Relaxed surfaces of PdCu3 (P4/nmm)

Miller indices refer to the conventional cell with roughly a = 2.6 Å, c = 14.3 Å. A slab's termination, or an adsorbate's site, needn't be the most stable one. Unless it was free, the lattice is the bulk crystal's, which may come from another functional.

A (001) slab (6 Cu and 2 Pd atoms), relaxed in RPBE:
8
Lattice="2.732 0 0 0 2.732 0 0 0 26.4127" pbc="T T F"
Pd 2.049 2.049 7.159
Cu 0.683 0.683 8.98
Cu 2.049 2.049 10.666
Cu 0.683 0.683 12.357
Cu 2.049 2.049 14.056
Cu 0.683 0.683 15.747
Cu 2.049 2.049 17.433
Pd 0.683 0.683 19.253

A (001) slab with H added as an adsorbate (24 Cu, 1 H and 8 Pd atoms), relaxed in RPBE with the first 24 atoms held:
33
Lattice="5.464 0 0 0 5.464 0 0 0 26.4127" pbc="T T F"
Pd 2.049 2.049 5.909
Pd 4.781 2.049 5.909
Pd 2.049 4.781 5.909
Pd 4.781 4.781 5.909
Cu 0.683 0.683 7.73
Cu 3.415 0.683 7.73
Cu 0.683 3.415 7.73
Cu 3.415 3.415 7.73
Cu 2.049 2.049 9.416
Cu 4.781 2.049 9.416
Cu 2.049 4.781 9.416
Cu 4.781 4.781 9.416
Cu 0.683 0.683 11.107
Cu 3.415 0.683 11.107
Cu 0.683 3.415 11.107
Cu 3.415 3.415 11.107
Cu 2.049 2.049 12.806
Cu 4.781 2.049 12.806
Cu 2.049 4.781 12.806
Cu 4.781 4.781 12.806
Cu 0.683 0.683 14.497
Cu 3.415 0.683 14.497
Cu 0.683 3.415 14.497
Cu 3.415 3.415 14.497
Cu 2.049 2.049 16.154
Cu 4.781 2.049 16.18
Cu 2.049 4.781 16.18
Cu 4.781 4.781 16.193
Pd 0.685 0.685 18.017
Pd 3.413 0.685 18.017
Pd 0.685 3.413 18.017
Pd 3.413 3.413 18.017
H 2.049 2.049 18.439

A (001) slab with H added as an adsorbate (24 Cu, 1 H and 8 Pd atoms), relaxed in RPBE with the first 24 atoms held:
33
Lattice="5.464 0 0 0 5.464 0 0 0 26.4127" pbc="T T F"
Pd 2.049 2.049 5.909
Pd 4.781 2.049 5.909
Pd 2.049 4.781 5.909
Pd 4.781 4.781 5.909
Cu 0.683 0.683 7.73
Cu 3.415 0.683 7.73
Cu 0.683 3.415 7.73
Cu 3.415 3.415 7.73
Cu 2.049 2.049 9.416
Cu 4.781 2.049 9.416
Cu 2.049 4.781 9.416
Cu 4.781 4.781 9.416
Cu 0.683 0.683 11.107
Cu 3.415 0.683 11.107
Cu 0.683 3.415 11.107
Cu 3.415 3.415 11.107
Cu 2.049 2.049 12.806
Cu 4.781 2.049 12.806
Cu 2.049 4.781 12.806
Cu 4.781 4.781 12.806
Cu 0.683 0.683 14.497
Cu 3.415 0.683 14.497
Cu 0.683 3.415 14.497
Cu 3.415 3.415 14.497
Cu 2.052 2.049 16.16
Cu 4.778 2.049 16.16
Cu 2.042 4.781 16.166
Cu 4.788 4.781 16.166
Pd 0.683 0.697 18.008
Pd 3.415 0.679 17.977
Pd 0.683 3.401 18.008
Pd 3.415 3.419 17.977
H 0.683 4.781 19.043

A (001) slab with H added as an adsorbate (24 Cu, 1 H and 8 Pd atoms), relaxed in RPBE with the first 24 atoms held:
33
Lattice="5.464 0 0 0 5.464 0 0 0 26.4127" pbc="T T F"
Pd 2.049 2.049 5.909
Pd 4.781 2.049 5.909
Pd 2.049 4.781 5.909
Pd 4.781 4.781 5.909
Cu 0.683 0.683 7.73
Cu 3.415 0.683 7.73
Cu 0.683 3.415 7.73
Cu 3.415 3.415 7.73
Cu 2.049 2.049 9.416
Cu 4.781 2.049 9.416
Cu 2.049 4.781 9.416
Cu 4.781 4.781 9.416
Cu 0.683 0.683 11.107
Cu 3.415 0.683 11.107
Cu 0.683 3.415 11.107
Cu 3.415 3.415 11.107
Cu 2.049 2.049 12.806
Cu 4.781 2.049 12.806
Cu 2.049 4.781 12.806
Cu 4.781 4.781 12.806
Cu 0.683 0.683 14.497
Cu 3.415 0.683 14.497
Cu 0.683 3.415 14.497
Cu 3.415 3.415 14.497
Cu 2.059 2.059 16.178
Cu 4.771 2.059 16.178
Cu 2.059 4.771 16.178
Cu 4.771 4.771 16.178
Pd 0.683 0.683 18.002
Pd 3.415 0.683 18.02
Pd 0.683 3.415 18.02
Pd 3.415 3.415 18.007
H 0.683 0.683 19.563
